Relaxed point defects in MnFe14Si (Cmmm)

Each is one defect in a periodic cell, named by the atoms that it adds and removes. Nearby atoms may have rearranged, and its site needn't be the most stable one. Unless it was free, the lattice is the bulk crystal's, which may come from another functional.

One interstitial H atom (Fe42HMn3Si3, net moment 117 μB), relaxed in r2SCAN with the lattice free:
49
Lattice="0 8.0844 -0.0032 0 8.0812 8.0985 8.6434 -12.1265 0.0048" pbc="T T T"
Fe 4.323 -6.059 0.002
Fe 7.203 -6.059 0.002
Si 2.881 -0.001 0.007
Mn 5.763 -0.009 0.031
Si 0.002 4.041 0.005
Fe 5.763 -6.06 1.998
Fe 7.197 -4.043 2.05
Fe 2.881 -2.023 1.989
Fe 5.763 -2.028 1.993
Fe 0.002 2.019 1.988
Fe 2.883 2.018 1.99
Fe 1.439 4.039 2.049
Fe 4.33 4.042 2.047
Fe 0 6.06 1.988
Fe 1.444 8.082 2.047
Fe 4.315 -0.004 2.056
Fe 7.211 -0.004 2.056
Fe 7.206 -6.063 4.043
Fe 5.763 -4.04 4.043
Fe 4.319 -2.026 4.04
Fe 7.207 -2.026 4.04
Fe 5.763 -0.006 4.034
Fe 1.443 2.016 4.04
Fe 4.32 2.021 4.04
Fe 0.01 4.037 4.037
Fe 2.884 4.039 4.04
Fe 1.44 6.059 4.038
Fe 0 8.081 4.039
Fe 2.873 8.079 4.035
Fe 7.199 -4.038 6.039
Fe 7.281 -0.027 6.026
Fe 1.433 4.037 6.039
Fe 4.327 4.047 6.036
Fe 1.45 8.079 6.038
Fe 4.246 8.057 6.023
Fe 5.763 2.079 6.082
Fe 5.763 6.045 6.088
Fe 2.872 6.053 6.095
Fe 0.011 10.095 6.093
Fe 2.876 10.106 6.095
Fe 0.007 14.148 6.093
H 5.763 0.441 6.513
Fe 7.201 -2.022 8.095
Mn 2.88 4.039 8.093
Si 5.763 4.043 8.087
Fe 1.44 6.059 8.094
Fe 4.326 6.062 8.092
Mn 0.003 8.081 8.092
Fe 1.443 10.101 8.093

One interstitial He atom (Fe56HeMn4Si4, net moment 157.4 μB), relaxed in r2SCAN with the lattice free:
65
Lattice="-5.7705 -8.1013 0.0088 -5.7705 8.1013 -0.0088 5.7705 0.0088 -8.1326" pbc="T T T"
Si -0.007 -4.046 -8.124
Mn 2.885 -4.041 -8.126
Fe 1.438 -2.019 -8.125
Si 2.885 0.006 -8.126
Fe 1.444 2.03 -8.131
Fe 4.326 2.03 -8.131
Si 0.007 4.055 -8.133
Fe -1.438 6.082 -8.134
Fe -2.885 -2.042 -6.283
Fe 0 -6.064 -6.128
Fe -4.336 -4.05 -6.052
Fe -1.435 -4.05 -6.052
Fe 0.003 -2.011 -6.131
Fe 2.885 -2.013 -6.131
Fe -7.221 0.01 -6.068
Fe -4.329 0.041 -6.095
Fe -1.442 0.041 -6.095
Fe 1.451 0.01 -6.068
Fe 0 2.037 -6.137
Fe 2.885 2.032 -6.131
Fe -2.885 2.053 -6.139
Fe -4.338 4.069 -6.076
Fe -1.433 4.069 -6.076
Fe -0.003 6.091 -6.14
He -2.885 -1.561 -4.561
Fe -5.778 0.017 -4.07
Fe 0.008 0.017 -4.07
Fe 2.885 0.012 -4.073
Fe -7.212 2.026 -4.066
Fe 1.442 2.026 -4.066
Fe -4.334 2.054 -4.068
Fe -1.436 2.054 -4.068
Fe -5.745 4.032 -4.064
Fe -0.025 4.032 -4.064
Fe -2.885 4.06 -4.073
Fe -4.31 6.082 -4.077
Fe -1.461 6.082 -4.077
Fe -2.885 -4.089 -4.04
Fe -4.5 -2.087 -3.991
Fe -1.271 -2.087 -3.991
Fe -2.885 0.156 -4.031
Fe -4.344 -4.062 -2.054
Fe -7.222 0.007 -2.078
Fe -4.319 -0.002 -2.06
Fe -1.451 -0.002 -2.06
Fe 1.452 0.007 -2.078
Fe -7.197 4.04 -2.063
Fe -4.327 4.049 -2.066
Fe -1.443 4.049 -2.066
Fe -5.777 -6.079 -1.993
Fe -8.656 -2.02 -2.016
Fe -5.792 -2.03 -1.986
Fe -2.885 -2.042 -1.963
Fe -8.656 2.022 -2.003
Fe -5.764 2.022 -2.001
Fe -2.885 2.033 -1.997
Fe -5.749 6.071 -1.994
Fe -4.33 -6.072 0
Fe -7.207 -2.027 -0.025
Si -8.656 0.002 -0.027
Mn -5.769 0.003 -0.007
Mn -0.002 0.003 -0.007
Fe -7.211 2.029 -0.008
Mn -2.885 4.041 -0.006
Fe -4.333 6.074 -0.034

One interstitial O atom (Fe56Mn4OSi4, net moment 158 μB), relaxed in r2SCAN with the lattice free:
65
Lattice="-5.817 -8.1016 0 -5.817 0 -8.0931 5.817 0 -8.0931" pbc="T T T"
Fe -4.342 -4.044 -14.163
Fe -1.473 -4.044 -14.163
Fe -7.278 -8.097 -14.139
Fe -4.354 -8.093 -14.139
Fe -5.816 -8.095 -12.151
Fe -4.335 -6.086 -12.166
Fe -5.748 -4.044 -12.172
Fe -2.908 -4.044 -12.166
Fe -0.067 -4.044 -12.172
Fe -1.481 -2.003 -12.166
Fe -7.232 -6.074 -12.145
Fe 1.417 -2.015 -12.145
Fe -7.3 -8.062 -10.153
Fe 1.485 -0.026 -10.153
Fe -8.725 -6.075 -10.095
Fe -5.738 -6.134 -10.095
Fe -2.908 -6.096 -10.095
Fe -0.077 -6.134 -10.095
Fe -6.883 -4.044 -10.087
Fe -4.335 -4.044 -10.136
Fe -1.48 -4.044 -10.136
Fe 1.068 -4.044 -10.087
Fe -5.738 -1.955 -10.095
Fe -2.908 -1.993 -10.095
Fe -0.077 -1.955 -10.095
Fe 2.909 -2.014 -10.095
Mn -5.816 -8.095 -8.1
Si -8.725 -8.048 -8.094
Fe -7.236 -6.054 -8.098
Fe -4.322 -6.095 -8.077
Fe -1.494 -6.095 -8.077
Fe 1.421 -6.054 -8.098
Mn -2.908 -4.044 -8.055
Fe -7.236 -2.034 -8.098
Fe -4.322 -1.993 -8.077
Fe -1.494 -1.993 -8.077
Fe 1.421 -2.034 -8.098
Si 2.909 -0.041 -8.094
Si -5.702 -4.044 -7.981
Si -0.114 -4.044 -7.981
Fe -8.725 -6.08 -6.124
Fe -5.809 -6.063 -6.104
Fe -2.908 -6.076 -6.07
Fe -0.006 -6.063 -6.104
Fe -5.809 -2.025 -6.104
Fe -2.908 -2.012 -6.07
Fe -0.006 -2.025 -6.104
Fe 2.909 -2.008 -6.124
Fe -7.278 -8.093 -6.046
Fe -4.354 -8.097 -6.046
Fe -4.344 -4.044 -5.985
Fe -1.471 -4.044 -5.985
Fe -5.816 -8.095 -4.058
Fe -2.908 -8.074 -4.061
Fe -7.298 -6.086 -4.073
Fe -4.4 -6.074 -4.052
Fe -1.415 -2.015 -4.052
Fe 1.482 -2.003 -4.073
Fe -2.908 -0.015 -4.061
Fe -2.908 -4.044 -4.019
Fe -4.332 -8.062 -2.06
Fe -1.483 -0.026 -2.06
O -2.908 -4.044 -1.993
Mn -2.908 -4.044 -0.051
Mn -5.816 -8.095 -0.007

One interstitial Cl atom (ClFe56Mn4Si4, net moment 158.1 μB), relaxed in r2SCAN with the lattice free:
65
Lattice="-5.826 -8.1674 0 -5.826 0 -8.139 5.826 0 -8.139" pbc="T T T"
Mn -2.912 -4.077 -16.192
Fe -4.361 -8.159 -14.234
Fe -4.35 -4.077 -14.202
Fe -1.475 -4.077 -14.202
Fe -5.825 -8.161 -12.241
Fe -7.236 -6.134 -12.227
Fe -4.333 -6.138 -12.243
Fe -5.741 -4.077 -12.232
Fe -2.912 -4.077 -12.226
Fe -0.083 -4.077 -12.232
Fe -1.491 -2.016 -12.243
Fe 1.411 -2.02 -12.227
Fe -7.31 -8.139 -10.223
Fe -5.727 -6.222 -10.176
Fe -2.912 -6.15 -10.152
Fe -0.098 -6.222 -10.176
Fe -4.313 -4.077 -10.178
Fe -1.511 -4.077 -10.178
Fe -2.912 -2.004 -10.152
Fe -5.727 -1.932 -10.176
Fe -0.098 -1.932 -10.176
Fe 1.486 -0.015 -10.223
Fe -8.738 -6.231 -10.147
Fe -6.696 -4.077 -10.064
Fe 0.872 -4.077 -10.064
Fe 2.914 -1.923 -10.147
Mn -5.825 -8.161 -8.153
Si -8.738 -8.128 -8.146
Fe -7.246 -6.112 -8.145
Fe -4.337 -6.141 -8.133
Fe -1.487 -6.141 -8.133
Fe 1.421 -6.112 -8.145
Mn -2.912 -4.077 -8.08
Fe -7.246 -2.042 -8.145
Fe -4.337 -2.013 -8.133
Fe -1.487 -2.013 -8.133
Fe 1.421 -2.042 -8.145
Si 2.914 -0.026 -8.146
Si -5.709 -4.077 -7.932
Si -0.115 -4.077 -7.932
Fe -8.738 -6.14 -6.156
Fe 2.914 -2.014 -6.156
Fe -7.29 -8.159 -6.095
Fe -4.361 -8.162 -6.095
Fe -1.464 -8.162 -6.095
Fe -5.821 -6.116 -6.139
Fe -2.912 -6.138 -6.122
Fe -0.003 -6.116 -6.139
Fe -5.821 -2.038 -6.139
Fe -2.912 -2.016 -6.122
Fe -0.003 -2.038 -6.139
Fe -4.354 -4.077 -6.016
Fe -1.47 -4.077 -6.016
Fe -2.912 -4.077 -4.173
Fe -5.825 -8.161 -4.102
Fe -2.912 -8.145 -4.108
Fe -7.317 -6.138 -4.104
Fe -4.415 -6.134 -4.088
Fe -1.41 -2.02 -4.088
Fe 1.493 -2.016 -4.104
Fe -2.912 -0.01 -4.108
Fe -4.34 -8.139 -2.084
Cl -2.912 -4.077 -2.059
Fe -1.484 -0.015 -2.084
Mn -5.825 -8.161 -0.014

One interstitial F atom (FFe56Mn4Si4, net moment 159.2 μB), relaxed in r2SCAN with the lattice free:
65
Lattice="-5.7994 -8.1442 0 -5.7994 0 -8.1343 5.7994 0 -8.1343" pbc="T T T"
Mn -2.899 -4.065 -16.227
Fe -4.342 -8.138 -14.218
Fe -4.34 -4.065 -14.187
Fe -1.458 -4.065 -14.187
Fe -5.799 -8.138 -12.223
Fe -7.216 -6.114 -12.217
Fe -4.322 -6.116 -12.224
Fe -1.476 -6.116 -12.224
Fe -5.742 -4.065 -12.23
Fe -2.899 -4.065 -12.211
Fe -0.055 -4.065 -12.23
Fe -1.476 -2.015 -12.224
Fe 1.418 -2.017 -12.217
Fe -7.275 -8.125 -10.211
Fe -5.734 -6.182 -10.154
Fe -0.064 -6.182 -10.154
Fe -4.319 -4.065 -10.179
Fe -1.479 -4.065 -10.179
Fe -5.734 -1.949 -10.154
Fe -0.064 -1.949 -10.154
Fe 1.477 -0.006 -10.211
Fe -8.698 -6.181 -10.142
Fe -2.899 -6.125 -10.139
Fe -6.786 -4.065 -10.116
Fe 0.989 -4.065 -10.116
Fe -2.899 -2.006 -10.139
Fe 2.9 -1.95 -10.142
Si -8.698 -8.111 -8.14
Mn -5.799 -8.138 -8.145
Fe -7.218 -6.106 -8.143
Fe -4.322 -6.119 -8.127
Fe -1.476 -6.119 -8.127
Fe 1.42 -6.106 -8.143
Mn -2.899 -4.065 -8.091
Fe -7.218 -2.024 -8.143
Fe -4.322 -2.012 -8.127
Fe -1.476 -2.012 -8.127
Fe 1.42 -2.024 -8.143
Si 2.9 -0.019 -8.14
Si -5.714 -4.065 -7.971
Si -0.084 -4.065 -7.971
Fe -8.698 -6.114 -6.15
Fe 2.9 -2.017 -6.15
Fe -7.255 -8.138 -6.084
Fe -4.342 -8.137 -6.084
Fe -1.456 -8.137 -6.084
Fe -5.796 -6.099 -6.135
Fe -2.899 -6.109 -6.116
Fe -0.002 -6.099 -6.135
Fe -5.796 -2.032 -6.135
Fe -2.899 -2.022 -6.116
Fe -0.002 -2.032 -6.135
Fe -4.339 -4.065 -6.027
Fe -1.459 -4.065 -6.027
Fe -5.799 -8.138 -4.089
Fe -2.899 -8.122 -4.091
Fe -4.381 -6.114 -4.083
Fe -2.899 -4.065 -4.124
Fe -1.416 -2.017 -4.083
Fe 1.477 -2.015 -4.09
Fe -2.899 -0.009 -4.091
Fe -4.322 -8.125 -2.077
F -2.899 -4.065 -2.062
Fe -1.475 -0.006 -2.077
Mn -5.799 -8.138 -0.011

One interstitial Ni atom (Fe56Mn4NiSi4, net moment 159.1 μB), relaxed in r2SCAN with the lattice free:
65
Lattice="5.7158 -8.1024 0.0177 -5.7633 -0.0163 -8.1593 5.8341 0.0997 -8.2088" pbc="T T T"
Fe 4.433 -4.015 -14.25
Fe -1.399 0.049 -14.283
Fe 7.238 -7.97 -14.171
Fe 2.968 -2.113 -14.137
Fe 5.79 -8.029 -12.274
Fe 4.363 -6.006 -12.27
Fe 7.244 -5.978 -12.257
Fe 4.382 -1.935 -12.269
Fe 2.962 0.08 -12.259
Fe 1.44 -6.038 -12.242
Fe 0.014 -4.024 -12.203
Fe 2.925 -4.008 -12.213
Fe -1.414 -1.983 -12.241
Fe 1.461 -1.976 -12.224
Fe -1.289 0.038 -10.42
Fe 1.442 -8.053 -10.252
Fe 7.241 -8.01 -10.252
Fe 2.92 -5.994 -10.214
Fe 5.798 -5.991 -10.2
Fe 8.685 -5.963 -10.175
Fe -1.417 -4.02 -10.209
Fe 1.449 -4.02 -10.218
Fe 4.451 -3.913 -10.17
Fe 0.061 -1.987 -10.185
Fe 2.926 -1.95 -10.196
Fe -0.009 -6.062 -10.147
Fe -2.875 -2.006 -10.14
Si 3.207 -7.822 -8.525
Fe 6.679 -2.636 -8.51
Mn 5.796 -7.998 -8.188
Si 8.612 -7.992 -8.156
Fe 4.321 -6.022 -8.154
Fe 7.219 -5.873 -8.169
Fe 1.469 -1.969 -8.164
Fe 4.289 -2 -8.195
Mn 5.798 0.007 -8.212
Fe -1.466 -6.095 -8.131
Fe 1.43 -6.132 -8.149
Mn -2.807 -3.969 -8.112
Si 0.029 -4.05 -8.144
Mn 2.85 -4.043 -8.123
Fe -1.332 -1.942 -8.147
Si 5.427 -4.207 -7.821
Ni -3.662 -1.229 -7.756
Fe 8.663 -6.005 -6.17
Fe 5.811 -1.951 -6.179
Fe -1.515 -0.045 -6.155
Fe 7.193 -8.035 -6.092
Fe -0.023 -6.094 -6.135
Fe 2.85 -6.06 -6.108
Fe 5.716 -6.06 -6.107
Fe 1.41 -4.039 -6.051
Fe 7.195 -4.028 -6.08
Fe 0.007 -2.004 -6.138
Fe 2.878 -1.963 -6.137
Fe 4.22 -3.993 -5.91
Fe 5.723 -8.06 -4.097
Fe 8.633 -8.034 -4.109
Fe -0.022 -4.041 -4.062
Fe 1.477 -1.985 -4.1
Fe 4.287 -6.057 -4.038
Fe 2.863 -4.025 -4.029
Fe -0.047 -1.886 -2.19
Fe 1.413 -4.076 -2.103
Fe 4.221 -8.049 -2.045

One interstitial B atom (BFe56Mn4Si4, net moment 156 μB), relaxed in r2SCAN with the lattice free:
65
Lattice="-5.8345 -8.0738 0 -5.8345 0 -8.0741 5.8345 0 -8.074" pbc="T T T"
Fe -7.302 -8.069 -14.104
Fe -4.366 -8.066 -14.104
Fe -4.364 -4.03 -14.125
Fe -1.469 -4.03 -14.125
Fe -5.834 -8.067 -12.125
Fe -4.345 -6.065 -12.139
Fe -1.488 -6.065 -12.139
Fe -7.264 -6.032 -12.098
Fe -5.758 -4.03 -12.143
Fe -2.916 -4.03 -12.146
Fe -0.075 -4.03 -12.143
Fe -1.488 -1.995 -12.139
Fe 1.431 -2.029 -12.098
Fe -7.315 -8.031 -10.129
Fe -5.747 -6.111 -10.071
Fe -2.916 -6.084 -10.071
Fe -0.086 -6.111 -10.071
Fe -8.751 -6.046 -10.064
Fe -6.898 -4.03 -10.068
Fe -4.328 -4.03 -10.114
Fe -1.505 -4.03 -10.114
Fe 1.065 -4.03 -10.068
Fe -5.747 -1.95 -10.071
Fe -2.916 -1.977 -10.071
Fe -0.086 -1.95 -10.071
Fe 2.918 -2.014 -10.064
Fe 1.482 -0.029 -10.129
Mn -5.834 -8.067 -8.075
Mn 0.001 -8.067 -8.075
Si -8.751 -8.017 -8.072
Fe -4.334 -6.074 -8.058
Fe -1.499 -6.074 -8.058
Fe -7.263 -6.022 -8.097
Fe 1.43 -6.022 -8.096
Fe -7.263 -2.039 -8.097
Fe -4.334 -1.987 -8.058
Fe -1.499 -1.987 -8.058
Fe 1.43 -2.039 -8.096
Si 2.918 -0.044 -8.072
Si -5.726 -4.03 -7.967
Mn -2.916 -4.03 -8.028
Si -0.107 -4.03 -7.967
Fe -8.751 -6.057 -6.118
Fe -2.916 -6.056 -6.052
Fe -5.827 -6.047 -6.088
Fe -0.006 -6.047 -6.088
Fe -5.827 -2.014 -6.088
Fe -2.916 -2.004 -6.052
Fe -0.006 -2.014 -6.088
Fe 2.918 -2.003 -6.118
Fe -7.302 -8.066 -6.03
Fe -4.366 -8.069 -6.03
Fe -4.364 -4.03 -5.971
Fe -1.469 -4.03 -5.971
Fe -5.834 -8.067 -4.051
Fe -2.916 -8.041 -4.051
Fe 1.49 -1.995 -4.065
Fe -2.916 -0.02 -4.051
Fe -4.403 -6.032 -4.024
Fe -2.916 -4.03 -4.026
Fe -1.43 -2.029 -4.024
Fe -4.353 -8.031 -2.055
Fe -1.48 -0.029 -2.055
B -2.916 -4.03 -2.028
Mn -2.916 -4.03 -0.018

One interstitial N atom (Fe56Mn4NSi4, net moment 156.6 μB), relaxed in r2SCAN with the lattice free:
65
Lattice="-5.8318 -8.0706 0 -5.8318 0 -8.0686 5.8318 0 -8.0686" pbc="T T T"
Fe -7.297 -8.068 -14.092
Fe -4.365 -8.06 -14.092
Fe -4.356 -4.029 -14.136
Fe -1.474 -4.029 -14.136
Fe -5.831 -8.064 -12.108
Fe -4.348 -6.061 -12.128
Fe -7.256 -6.045 -12.101
Fe -5.763 -4.029 -12.131
Fe -2.915 -4.029 -12.137
Fe -0.068 -4.029 -12.131
Fe -1.482 -1.996 -12.128
Fe 1.425 -2.013 -12.101
Fe -7.319 -8.02 -10.117
Fe -5.754 -6.094 -10.061
Fe -2.915 -6.078 -10.066
Fe -0.076 -6.094 -10.061
Fe -6.955 -4.029 -10.07
Fe -4.339 -4.029 -10.113
Fe -1.491 -4.029 -10.113
Fe 1.124 -4.029 -10.07
Fe -5.754 -1.963 -10.061
Fe -2.915 -1.98 -10.066
Fe -0.076 -1.963 -10.061
Fe 1.489 -0.037 -10.117
Mn -5.831 -8.064 -8.072
Mn 0.001 -8.064 -8.072
Si -8.747 -8.016 -8.063
Fe -4.331 -6.072 -8.053
Fe -1.499 -6.072 -8.053
Fe -7.261 -6.024 -8.075
Fe 1.43 -6.024 -8.075
Fe -7.261 -2.034 -8.075
Fe -4.331 -1.986 -8.053
Fe -1.499 -1.986 -8.053
Fe 1.43 -2.034 -8.075
Si 2.917 -0.041 -8.063
Si -5.72 -4.029 -7.992
Mn -2.915 -4.029 -8.033
Si -0.11 -4.029 -7.992
Fe -8.747 -6.055 -6.106
Fe -5.822 -6.04 -6.085
Fe -0.008 -6.04 -6.084
Fe -5.822 -2.017 -6.085
Fe -0.008 -2.017 -6.084
Fe 2.917 -2.002 -6.106
Fe -7.297 -8.06 -6.023
Fe -4.365 -8.068 -6.023
Fe -2.915 -6.055 -6.049
Fe -4.352 -4.029 -5.964
Fe -1.478 -4.029 -5.964
Fe -2.915 -2.003 -6.049
Fe -7.314 -6.061 -4.059
Fe 1.484 -1.996 -4.059
Fe -5.831 -8.064 -4.039
Fe -2.915 -8.043 -4.045
Fe -4.406 -6.045 -4.033
Fe -2.915 -4.029 -3.967
Fe -1.424 -2.013 -4.033
Fe -2.915 -0.014 -4.045
Fe -4.343 -8.02 -2.048
Fe -2.915 -6.012 -2
N -2.915 -4.029 -1.978
Fe -2.915 -2.046 -2
Fe -1.487 -0.037 -2.048
Mn -2.915 -4.029 -0.082
